Relaxed surfaces of Zr3B4Cd (P-6m2)

Miller indices refer to the conventional cell with roughly a = 3.2 Å, c = 11.9 Å. A slab's termination, or an adsorbate's site, needn't be the most stable one. Unless it was free, the lattice is the bulk crystal's, which may come from another functional.

A (0001) slab (4 B, 1 Cd and 3 Zr atoms), relaxed in r2SCAN with the first 3 atoms held:
8
Lattice="3.1872 0 0 -1.5936 2.7602 0 0 0 24.5533" pbc="T T F"
Zr 0 0 10.975
B 1.594 0.92 12.756
B 0 1.84 12.75
Zr 0 0 7.509
B 1.594 0.92 9.198
B 0 1.84 9.196
Zr 0 0 14.45
Cd 0 1.84 17.019

A (10-13) slab (20 B, 5 Cd and 15 Zr atoms), relaxed in r2SCAN with the first 11 atoms held:
40
Lattice="3.1872 0 0 1.5936 14.709 0 0 0 25.165" pbc="T T F"
B 1.594 9.093 10.821
B 3.187 12.55 12.063
Cd 3.187 2.952 12.204
B 1.594 8.062 12.345
Zr 1.594 14.473 12.259
Zr 3.187 10.047 12.584
B 1.594 12.037 12.826
Zr 1.594 5.621 12.909
B 3.187 7.539 13.102
B 1.594 10.996 14.344
Cd 1.594 1.398 14.485
Zr 3.187 2.697 7.511
B 1.594 0.985 7.658
Cd 3.187 6.016 7.677
B 1.594 11.243 7.943
Zr 3.187 13.143 8.027
B 3.187 0.442 8.268
Zr 1.594 8.817 8.368
B 3.187 10.709 8.516
B 1.594 14.098 9.766
Cd 1.594 4.428 9.852
Zr 1.594 1.334 10.009
B 3.187 9.628 10.076
Zr 1.594 11.606 10.358
B 3.187 13.586 10.523
Zr 3.187 7.178 10.606
B 3.187 6.516 14.642
Zr 3.187 12.904 14.573
Zr 1.594 8.485 14.813
Zr 3.187 4.056 15.143
B 3.187 10.458 15.087
B 1.594 5.988 15.389
B 3.187 9.378 16.667
Zr 1.594 11.269 16.769
Cd 1.594 14.601 16.807
B 1.594 4.94 16.89
Zr 3.187 6.937 17.137
B 1.594 8.831 17.228
B 3.187 4.351 17.477
Zr 1.594 2.646 17.585

A (11-20) slab (28 B, 7 Cd and 21 Zr atoms), relaxed in r2SCAN:
56
Lattice="5.5205 0 0 0 12.1567 0 0 0 24.5617" pbc="T T F"
Zr 2.788 3.212 7.381
Zr 2.788 8.945 7.381
Zr 2.784 0 7.477
B 0.909 1.762 7.571
B 4.651 1.761 7.569
B 0.909 10.394 7.571
B 4.651 10.396 7.569
Cd 4.202 6.078 7.951
Zr 0.012 3.444 9.037
Zr 0.012 8.713 9.037
Zr 0.022 0 9.06
B 1.869 1.753 9.094
B 3.691 1.753 9.095
Cd 1.652 6.078 9.104
B 1.869 10.404 9.094
B 3.691 10.403 9.095
Zr 2.79 3.473 10.646
Zr 2.79 8.684 10.646
Zr 2.782 0 10.698
B 0.943 1.797 10.686
B 4.623 1.791 10.688
B 0.943 10.36 10.686
B 4.623 10.366 10.688
Cd 4.622 6.078 10.822
Zr 0.021 0 12.281
B 1.865 1.799 12.281
B 3.705 1.804 12.281
Zr 0.036 3.473 12.281
Cd 1.868 6.078 12.281
Zr 0.036 8.684 12.281
B 1.865 10.357 12.281
B 3.705 10.353 12.281
Cd 4.622 6.078 13.739
Zr 2.782 0 13.864
B 0.943 1.797 13.876
B 4.623 1.791 13.873
Zr 2.79 3.473 13.916
Zr 2.79 8.684 13.916
B 0.943 10.36 13.876
B 4.623 10.366 13.873
Zr 0.022 0 15.501
B 1.869 1.753 15.468
B 3.691 1.753 15.467
Zr 0.012 3.444 15.525
Cd 1.652 6.078 15.458
Zr 0.012 8.713 15.525
B 1.869 10.404 15.468
B 3.691 10.403 15.467
Cd 4.202 6.078 16.611
B 0.909 1.762 16.991
B 4.651 1.761 16.993
B 0.909 10.394 16.991
B 4.651 10.396 16.993
Zr 2.784 0 17.084
Zr 2.788 3.212 17.181
Zr 2.788 8.945 17.181

A (11-22) slab (28 B, 7 Cd and 21 Zr atoms), relaxed in r2SCAN:
56
Lattice="5.5205 0 0 0 12.5676 0 0 0 26.0117" pbc="T T F"
Zr 5.479 8.747 7.484
B 1.859 10.066 8.002
B 3.637 10.074 8.006
Zr 5.512 11.816 8.374
Cd 4.688 5.613 8.493
B 1.865 0.916 8.927
B 3.64 0.905 8.924
Zr 2.743 8.077 9.003
Zr 5.503 2.384 9.084
B 0.903 9.705 9.486
B 4.594 9.714 9.491
Cd 1.861 5.113 9.827
Zr 2.748 11.399 9.9
B 0.901 0.529 10.397
B 4.601 0.516 10.394
Zr 0.002 7.652 10.533
Zr 2.757 2.174 10.766
B 1.833 9.246 11.009
B 3.67 9.245 11.007
Cd 4.696 4.632 11.422
Zr 5.512 10.971 11.481
B 1.833 0.132 11.94
B 3.671 0.138 11.939
Zr 2.762 7.176 12.086
Zr 0 1.747 12.354
B 0.918 8.81 12.537
B 4.59 8.812 12.539
Cd 1.911 4.263 13.006
Zr 2.751 10.547 13.006
B 0.918 12.284 13.474
B 4.59 12.281 13.473
Zr 0 6.778 13.658
Zr 2.762 1.35 13.926
B 1.833 8.394 14.071
B 3.671 8.388 14.073
Zr 5.512 10.123 14.531
Cd 4.696 3.894 14.589
B 1.833 11.848 15.003
B 3.67 11.849 15.005
Zr 2.757 6.352 15.246
Zr 0.002 0.874 15.479
B 0.901 7.997 15.615
B 4.601 8.01 15.618
Zr 2.748 9.695 16.111
Cd 1.861 3.413 16.185
B 0.903 11.389 16.526
B 4.594 11.38 16.521
Zr 5.503 6.142 16.928
Zr 2.743 0.449 17.009
B 1.865 7.61 17.085
B 3.64 7.621 17.088
Cd 4.688 2.913 17.518
Zr 5.512 9.278 17.637
B 1.859 11.028 18.01
B 3.637 11.019 18.006
Zr 5.479 12.346 18.527

A (1 0 -1 13) slab (48 B, 12 Cd and 36 Zr atoms), relaxed in r2SCAN with the first 57 atoms held:
96
Lattice="3.1872 0 0 1.5936 37.8864 0 0 0 29.9527" pbc="T T F"
B 3.187 1.586 11.866
Cd 1.594 25.894 11.928
Zr 1.594 6.515 12.076
B 3.187 11.442 12.281
Zr 3.187 32.829 12.328
B 1.594 37.732 12.461
B 1.594 10.572 12.582
Zr 3.187 15.473 12.71
Cd 3.187 23.28 12.814
B 3.187 36.859 12.751
Zr 3.187 3.901 12.962
B 1.594 8.827 13.167
Zr 1.594 30.215 13.213
B 3.187 35.118 13.347
B 3.187 7.958 13.467
Zr 1.594 12.859 13.596
B 1.594 34.244 13.637
Cd 1.594 20.665 13.7
Zr 1.594 1.286 13.847
B 3.187 6.213 14.052
Zr 3.187 27.601 14.099
B 1.594 32.503 14.233
B 1.594 5.344 14.353
Zr 3.187 10.244 14.482
B 3.187 31.63 14.523
Cd 3.187 18.051 14.585
Zr 1.594 36.559 14.733
B 1.594 3.599 14.938
Zr 1.594 24.986 14.985
B 3.187 29.889 15.118
B 3.187 2.729 15.239
Zr 1.594 7.63 15.367
B 1.594 29.016 15.408
Cd 1.594 15.437 15.471
Zr 3.187 33.944 15.619
B 3.187 0.985 15.824
Zr 3.187 22.372 15.87
B 1.594 27.275 16.004
B 1.594 0.115 16.124
Zr 3.187 5.016 16.253
B 3.187 26.401 16.294
Cd 3.187 12.823 16.357
Zr 1.594 31.33 16.504
B 3.187 36.257 16.71
Zr 1.594 19.758 16.756
B 3.187 24.66 16.89
B 1.594 35.387 17.01
Zr 1.594 2.401 17.139
Cd 1.594 10.208 17.243
B 1.594 23.787 17.18
Zr 3.187 28.716 17.39
Zr 3.187 17.144 17.642
B 1.594 33.642 17.595
B 1.594 22.046 17.775
B 3.187 32.773 17.896
Zr 1.594 37.674 18.024
B 3.187 21.173 18.065
Cd 1.593 1.009 7.655
Zr 3.187 8.124 8.012
Cd 1.593 36.298 8.422
Zr 1.594 5.465 8.767
B 3.187 10.303 9.113
B 1.594 9.533 9.255
Cd 3.184 33.765 9.301
Zr 3.187 2.81 9.667
B 1.594 7.716 9.836
B 3.187 6.842 10.104
Cd 1.593 31.166 10.188
Zr 1.594 11.766 10.337
Zr 1.594 0.162 10.557
B 3.187 5.081 10.676
B 1.594 4.214 10.966
Cd 3.186 28.521 11.08
Zr 3.187 9.12 11.248
Zr 1.593 35.439 11.445
B 1.594 2.462 11.567
B 1.594 14.075 11.603
B 3.187 13.262 11.692
Zr 1.594 26.11 18.27
B 3.187 31.027 18.491
B 1.594 18.535 18.732
B 3.187 19.362 18.661
B 1.594 30.157 18.786
Zr 3.187 35.058 18.903
Zr 3.187 23.496 19.101
B 1.593 28.411 19.385
B 3.187 27.545 19.673
Zr 1.594 32.442 19.787
Zr 1.594 20.851 20.014
B 3.187 25.775 20.242
B 1.594 24.902 20.505
Zr 3.187 29.824 20.684
B 1.594 23.085 21.098
B 3.187 22.314 21.233
Zr 1.594 27.147 21.564
Zr 3.187 24.503 22.332

A (10-14) slab (20 B, 5 Cd and 15 Zr atoms), relaxed in r2SCAN with the first 14 atoms held:
40
Lattice="3.1872 0 0 0 16.4222 0 0 0 24.3666" pbc="T T F"
Zr 0 11.571 10.349
B 0 9.08 10.572
Cd 0 14.736 10.737
B 1.594 3.355 11.587
Zr 1.594 0.859 11.806
B 0 7.839 11.93
Zr 0 5.288 12.099
B 0 2.732 12.264
Zr 1.594 9.716 12.392
B 1.594 7.224 12.615
Cd 1.594 12.88 12.78
B 0 1.499 13.63
Zr 0 15.426 13.849
B 1.594 5.983 13.973
B 1.594 7.115 7.67
Zr 1.594 4.678 7.77
Zr 0 8.987 8.025
B 0 11.566 7.979
Zr 1.594 13.284 8.089
B 0 6.516 8.174
B 1.594 10.937 8.506
Cd 1.594 0.136 8.708
B 0 5.233 9.564
Zr 0 2.735 9.724
B 1.594 9.69 9.872
Zr 1.594 7.149 10.113
B 1.594 4.601 10.213
Zr 1.594 3.435 14.086
B 1.594 0.882 14.318
Zr 0 7.84 14.453
B 0 5.351 14.631
Cd 0 11.172 14.839
B 1.594 16.074 15.692
B 0 4.078 16.046
Zr 1.594 13.7 16.081
Zr 0 1.596 16.175
B 0 15.416 16.201
Zr 1.594 5.937 16.41
B 1.594 3.463 16.532
Cd 1.594 9.306 16.589

A (1 0 -1 12) slab (44 B, 11 Cd and 33 Zr atoms), relaxed in r2SCAN with the first 50 atoms held:
88
Lattice="3.1872 0 0 0 35.2833 0 0 0 29.3575" pbc="T T F"
B 0 1.847 11.851
Zr 1.594 6.78 11.938
B 0 11.71 12.019
B 1.594 10.848 12.342
Zr 0 15.751 12.347
Cd 0 23.558 12.255
B 0 0.122 12.491
Zr 1.594 30.501 12.48
B 1.594 34.54 12.802
Zr 0 4.189 12.889
B 1.594 9.119 12.971
Cd 1.594 20.966 13.206
B 0 8.257 13.293
Zr 1.594 13.159 13.298
Zr 0 27.91 13.431
B 1.594 32.814 13.442
Zr 1.594 1.597 13.84
B 0 31.948 13.753
B 0 6.528 13.922
B 1.594 5.666 14.244
Zr 0 10.568 14.249
Cd 0 18.375 14.157
Zr 1.594 25.318 14.382
B 0 30.223 14.393
B 1.594 29.357 14.704
Zr 0 34.289 14.791
B 1.594 3.936 14.873
Cd 1.594 15.784 15.108
B 0 3.075 15.195
Zr 1.594 7.977 15.2
Zr 0 22.727 15.333
B 1.594 27.632 15.344
B 0 26.766 15.656
Zr 1.594 31.698 15.742
B 0 1.345 15.824
B 1.594 0.483 16.146
Cd 0 13.193 16.059
Zr 0 5.386 16.151
Zr 1.594 20.136 16.284
B 0 25.04 16.295
B 1.594 24.175 16.607
Zr 0 29.107 16.693
B 1.594 34.037 16.775
Cd 1.594 10.602 17.01
Zr 1.594 2.795 17.102
B 0 33.175 17.097
Zr 0 17.545 17.235
B 1.594 22.449 17.246
B 0 21.583 17.558
Zr 1.594 26.516 17.644
Cd 1.594 1.154 7.659
Zr 0 8.285 7.835
Cd 0 33.866 8.485
Zr 1.594 5.646 8.657
B 0 10.491 8.881
B 1.594 9.726 9.042
Cd 1.594 31.356 9.432
Zr 0 3.015 9.622
B 1.594 7.924 9.669
B 0 7.057 9.958
Zr 1.594 11.985 10.068
Cd 0 28.779 10.382
Zr 1.594 0.39 10.58
B 0 5.311 10.575
B 1.594 4.451 10.887
Zr 0 9.363 11.044
B 1.594 14.325 11.275
B 0 13.515 11.384
Cd 1.594 26.16 11.351
B 1.594 2.715 11.532
Zr 0 33.084 11.531
B 0 31.445 17.737
Zr 0 0.203 18.048
B 1.594 30.581 18.054
B 0 19.787 18.197
B 1.594 18.963 18.29
Zr 0 23.929 18.537
B 1.594 28.849 18.696
B 0 27.99 19.005
Zr 1.594 32.893 18.996
Zr 1.594 21.309 19.514
B 0 26.235 19.621
B 1.594 25.368 19.906
Zr 0 30.293 19.958
B 1.594 23.567 20.545
B 0 22.801 20.698
Zr 1.594 27.642 20.907
Zr 0 25.017 21.742

A (1 0 -1 13) slab (48 B, 12 Cd and 36 Zr atoms), relaxed in r2SCAN with the first 56 atoms held:
96
Lattice="3.1872 0 0 1.5936 37.8864 0 0 0 29.6575" pbc="T T F"
B 3.187 6.213 11.882
Zr 3.187 27.601 11.928
B 1.594 32.503 12.062
B 1.594 5.344 12.183
Zr 3.187 10.244 12.311
Cd 3.187 18.051 12.415
B 3.187 31.63 12.352
Zr 1.594 36.559 12.563
B 1.594 3.599 12.768
Zr 1.594 24.986 12.814
B 3.187 29.889 12.948
B 3.187 2.729 13.068
Zr 1.594 7.63 13.197
B 1.594 29.016 13.238
Cd 1.594 15.437 13.301
Zr 3.187 33.944 13.448
B 3.187 0.985 13.653
Zr 3.187 22.372 13.7
B 1.594 27.275 13.834
B 1.594 0.115 13.954
Zr 3.187 5.016 14.082
B 3.187 26.401 14.123
Cd 3.187 12.823 14.186
Zr 1.594 31.33 14.334
B 3.187 36.257 14.539
Zr 1.594 19.758 14.585
B 3.187 24.66 14.719
B 1.594 35.387 14.84
Zr 1.594 2.401 14.968
B 1.594 23.787 15.009
Cd 1.594 10.208 15.072
Zr 3.187 28.716 15.22
B 1.594 33.642 15.425
Zr 3.187 17.144 15.471
B 1.594 22.046 15.605
B 3.187 32.773 15.725
B 3.187 21.173 15.895
Zr 1.594 37.674 15.854
Cd 3.187 7.594 15.958
Zr 1.594 26.101 16.105
B 3.187 31.028 16.31
Zr 1.594 14.529 16.357
B 3.187 19.432 16.491
B 1.594 30.159 16.611
Zr 3.187 35.059 16.74
Cd 1.594 4.98 16.843
B 1.594 18.559 16.781
Zr 3.187 23.487 16.991
Zr 3.187 11.915 17.243
B 1.594 28.414 17.196
B 1.594 16.818 17.376
B 3.187 27.544 17.497
Zr 1.594 32.445 17.625
Cd 3.187 2.365 17.729
B 3.187 15.944 17.666
Zr 1.594 20.873 17.877
Zr 3.187 2.887 7.62
Zr 1.594 0.24 8.389
B 3.187 5.073 8.717
B 1.594 4.302 8.86
Zr 1.594 35.452 9.269
B 1.594 2.488 9.445
B 3.187 1.614 9.712
Zr 1.594 6.537 9.938
Zr 3.187 32.832 10.167
B 1.594 37.731 10.278
B 3.187 36.864 10.57
Zr 3.187 3.891 10.852
Zr 1.594 30.217 11.049
B 1.594 8.847 11.203
B 3.187 35.117 11.164
B 3.187 8.032 11.295
B 1.594 34.248 11.465
Zr 1.594 1.278 11.684
B 3.187 25.788 18.087
B 1.594 13.306 18.331
B 3.187 14.135 18.259
B 1.594 24.92 18.392
Zr 3.187 29.828 18.509
Cd 3.187 37.613 18.585
Zr 3.187 18.267 18.703
B 1.594 23.181 18.998
B 3.187 22.317 19.286
Zr 1.594 27.199 19.391
Cd 1.594 35.014 19.478
Zr 1.594 15.621 19.615
B 3.187 20.544 19.848
B 1.594 19.669 20.111
Zr 3.187 24.619 20.313
Cd 3.187 32.467 20.335
B 1.594 17.853 20.694
B 3.187 17.083 20.836
Zr 1.594 21.91 21.18
Cd 1.594 29.973 21.198
Zr 3.187 19.263 21.938
Cd 3.187 27.478 21.94

A (1 0 -1 10) slab (40 B, 10 Cd and 30 Zr atoms), relaxed in r2SCAN with the first 48 atoms held:
80
Lattice="3.1872 0 0 0 30.1608 0 0 0 30.0474" pbc="T T F"
B 1.594 11.512 11.726
Zr 0 28.608 11.737
B 0 2.498 11.804
Cd 1.594 21.664 11.95
B 1.594 9.826 12.462
Zr 1.594 13.879 12.534
B 0 0.816 12.551
Zr 0 4.9 12.692
B 0 8.986 12.838
Zr 1.594 26.082 12.849
B 1.594 30.133 12.916
Cd 0 19.138 13.063
B 0 7.299 13.575
Zr 0 11.353 13.647
B 1.594 28.451 13.663
Zr 1.594 2.374 13.804
B 1.594 6.46 13.951
Zr 0 23.556 13.962
B 0 27.607 14.029
Cd 1.594 16.612 14.175
B 1.594 4.773 14.687
Zr 1.594 8.827 14.76
B 0 25.925 14.776
Zr 0 30.009 14.917
B 0 3.934 15.063
Zr 1.594 21.03 15.074
B 1.594 25.081 15.141
Cd 0 14.086 15.288
B 0 2.247 15.8
Zr 0 6.301 15.872
B 1.594 23.399 15.888
Zr 1.594 27.482 16.03
B 1.594 1.408 16.176
Zr 0 18.504 16.187
B 0 22.555 16.254
Cd 1.594 11.56 16.4
B 1.594 29.882 16.912
Zr 1.594 3.774 16.985
B 0 20.873 17.001
Zr 0 24.956 17.142
Zr 1.594 15.977 17.3
B 0 29.042 17.288
B 1.594 20.028 17.367
Cd 0 9.034 17.513
B 0 27.356 18.025
Zr 0 1.248 18.097
B 1.594 18.347 18.113
Zr 1.594 22.43 18.255
Cd 1.594 1.544 7.685
Zr 1.594 6.125 8.502
Cd 0 29.179 8.659
B 1.594 8.398 9.398
Zr 0 3.571 9.496
B 0 7.642 9.617
Cd 1.594 26.753 9.745
B 0 5.901 10.361
Zr 0 9.962 10.487
Zr 1.594 0.977 10.623
B 1.594 5.052 10.701
Cd 0 24.236 10.871
B 1.594 3.344 11.431
Zr 1.594 7.418 11.638
B 0 12.36 11.551
B 1.594 26.515 18.403
B 0 17.492 18.489
Zr 0 13.461 18.579
B 0 15.783 19.243
B 1.594 24.827 19.155
Zr 1.594 28.879 19.201
Zr 0 19.91 19.307
B 1.594 14.968 19.417
B 0 23.99 19.519
B 0 22.28 20.246
Zr 0 26.351 20.32
Zr 1.594 17.371 20.462
B 1.594 21.435 20.587
B 1.594 19.688 21.335
Zr 1.594 23.768 21.44
B 0 18.935 21.542
Zr 0 21.205 22.442

A (1 0 -1 11) slab (40 B, 10 Cd and 30 Zr atoms), relaxed in r2SCAN with the first 48 atoms held:
80
Lattice="3.1872 0 0 1.5936 32.7059 0 0 0 29.6827" pbc="T T F"
B 3.187 12.012 11.713
B 3.187 2.148 11.832
Zr 1.594 7.081 11.775
B 1.594 11.16 12.06
B 3.187 0.442 12.521
Cd 1.594 21.299 12.63
B 1.594 9.449 12.739
Zr 3.187 28.245 12.653
Zr 3.187 4.519 12.801
Zr 1.594 13.498 12.949
B 3.187 32.292 12.858
B 3.187 8.597 13.086
B 3.187 30.586 13.547
Cd 3.187 18.736 13.656
Zr 1.594 25.683 13.679
Zr 1.594 1.956 13.827
B 3.187 6.887 13.765
B 1.594 29.729 13.884
Zr 3.187 10.935 13.975
B 1.594 6.035 14.112
B 1.594 28.023 14.573
Cd 1.594 16.174 14.682
Zr 3.187 23.12 14.705
B 1.594 4.324 14.791
B 3.187 27.167 14.91
Zr 1.594 32.1 14.853
Zr 1.594 8.373 15.001
B 3.187 3.472 15.138
B 3.187 25.461 15.599
Cd 3.187 13.611 15.708
Zr 1.594 20.558 15.731
B 3.187 1.762 15.817
B 1.594 24.604 15.936
Zr 3.187 29.537 15.879
Zr 3.187 5.81 16.027
B 1.594 0.91 16.164
B 1.594 22.898 16.625
Cd 1.594 11.049 16.734
Zr 3.187 17.995 16.757
B 3.187 31.905 16.843
Zr 1.594 26.975 16.905
B 3.187 22.042 16.962
Zr 1.594 3.248 17.053
B 1.594 31.053 17.19
B 3.187 20.336 17.651
Zr 1.594 15.433 17.783
Zr 3.187 24.412 17.931
B 1.594 29.343 17.869
Cd 1.594 1.325 7.683
Zr 1.594 5.867 8.629
Cd 1.594 31.473 8.573
Zr 3.187 3.291 9.558
B 1.594 8.126 9.589
Cd 3.187 29.005 9.577
B 3.187 7.359 9.773
B 3.187 5.593 10.487
Zr 1.594 0.663 10.602
Cd 1.594 26.461 10.607
B 1.594 4.735 10.804
Zr 3.187 9.646 10.759
B 1.594 3.005 11.485
Cd 3.187 23.877 11.65
Zr 1.594 30.798 11.63
B 1.594 19.464 17.993
Zr 3.187 0.684 18.071
B 3.187 28.489 18.218
B 1.594 17.699 18.682
B 3.187 16.878 18.798
Zr 1.594 21.85 18.898
B 3.187 26.776 18.913
Zr 3.187 30.824 19.095
B 1.594 25.925 19.247
B 1.594 24.188 19.914
Zr 3.187 19.26 19.953
Zr 1.594 28.258 20.129
B 3.187 23.33 20.225
B 3.187 21.549 20.915
B 1.594 20.788 21.092
Zr 3.187 25.633 21.158
Zr 1.594 23.033 22.07

A (10-19) slab (36 B, 9 Cd and 27 Zr atoms), relaxed in r2SCAN with the first 40 atoms held:
72
Lattice="3.1872 0 0 1.5936 27.6571 0 0 0 29.2428" pbc="T T F"
B 3.187 2.908 11.765
Zr 1.594 26.515 11.86
Zr 1.594 14.309 12.037
B 1.594 10.256 12.128
Cd 3.187 19.585 12.353
B 3.187 9.432 12.537
B 3.187 1.257 12.579
Zr 3.187 5.343 12.555
B 1.594 0.429 12.978
Zr 3.187 24.035 13.074
B 3.187 7.777 13.341
Zr 3.187 11.829 13.25
Cd 1.594 17.106 13.566
Zr 1.594 2.864 13.769
B 1.594 6.953 13.75
B 3.187 26.435 13.792
B 1.594 25.606 14.191
Zr 1.594 21.556 14.287
Zr 1.594 9.35 14.463
B 1.594 5.297 14.554
Cd 3.187 14.627 14.78
Zr 3.187 0.385 14.982
B 3.187 4.473 14.964
B 1.594 23.956 15.005
B 3.187 23.127 15.404
Zr 3.187 19.077 15.5
Zr 3.187 6.871 15.677
B 3.187 2.818 15.767
Cd 1.594 12.147 15.993
B 1.594 1.994 16.177
B 3.187 21.477 16.218
Zr 3.187 25.563 16.195
B 1.594 20.648 16.618
Zr 1.594 16.597 16.714
Zr 1.594 4.392 16.89
B 1.594 0.339 16.981
Cd 3.187 9.668 17.206
B 1.594 18.997 17.432
Zr 1.594 23.083 17.408
B 1.594 27.172 17.39
Cd 1.594 1.797 7.689
Zr 1.594 6.407 8.321
Cd 1.594 26.958 8.757
B 1.594 8.717 9.125
Zr 3.187 3.892 9.417
B 3.187 7.972 9.371
Cd 3.187 24.586 9.954
B 3.187 6.254 10.187
Zr 3.187 10.327 10.158
Zr 1.594 1.34 10.644
B 1.594 5.42 10.561
B 3.187 12.783 11.111
Cd 1.594 22.082 11.195
B 1.594 11.988 11.307
B 1.594 3.739 11.358
Zr 1.594 7.822 11.4
B 3.187 18.159 17.841
Zr 3.187 1.901 18.095
Zr 3.187 14.135 18.095
B 1.594 25.516 18.211
Zr 3.187 20.608 18.562
B 3.187 24.693 18.609
B 3.187 16.483 18.663
B 1.594 15.675 18.87
Zr 3.187 27.085 19.315
B 3.187 23.014 19.404
Zr 1.594 18.117 19.818
B 1.594 22.184 19.779
Zr 1.594 24.55 20.537
B 1.594 20.467 20.597
B 3.187 19.723 20.834
Zr 3.187 22.028 21.642

A (10-15) slab (24 B, 6 Cd and 18 Zr atoms), relaxed in r2SCAN with the first 20 atoms held:
48
Lattice="3.1872 0 0 1.5936 18.3918 0 0 0 25.6887" pbc="T T F"
B 1.594 9.903 10.836
Zr 1.594 12.404 10.891
Zr 3.187 1.596 11.149
B 3.187 4.1 11.208
Cd 1.594 15.505 11.628
B 1.594 3.406 11.812
Zr 1.594 5.964 11.932
B 1.594 8.518 12.048
B 3.187 7.832 12.66
Zr 3.187 10.332 12.715
B 1.594 2.029 13.033
Zr 3.187 17.916 12.973
Cd 3.187 13.434 13.452
B 3.187 1.335 13.637
Zr 3.187 3.893 13.757
B 3.187 6.447 13.872
B 1.594 5.76 14.485
Zr 1.594 8.261 14.54
Zr 1.594 15.845 14.798
B 1.594 18.35 14.857
Zr 3.187 5.842 7.568
B 3.187 8.282 7.734
Cd 3.187 1.273 8.151
B 1.594 7.63 8.169
Zr 1.594 10.098 8.295
B 1.594 12.671 8.536
Zr 3.187 14.367 8.855
B 3.187 11.984 8.982
Zr 1.594 3.722 9.279
B 1.594 6.203 9.411
Cd 3.187 17.485 9.786
B 3.187 5.503 9.993
Zr 3.187 8.041 10.167
B 3.187 10.589 10.207
Cd 1.594 11.524 15.285
Zr 1.594 1.821 15.52
B 3.187 17.658 15.471
B 1.594 4.372 15.702
B 3.187 3.673 16.283
Zr 3.187 6.18 16.399
B 3.187 16.277 16.705
Cd 3.187 9.49 16.823
Zr 3.187 13.874 16.819
B 1.594 15.561 17.13
Zr 1.594 18.153 17.393
B 3.187 2.232 17.512
B 1.594 1.579 17.945
Zr 1.594 4.011 18.125
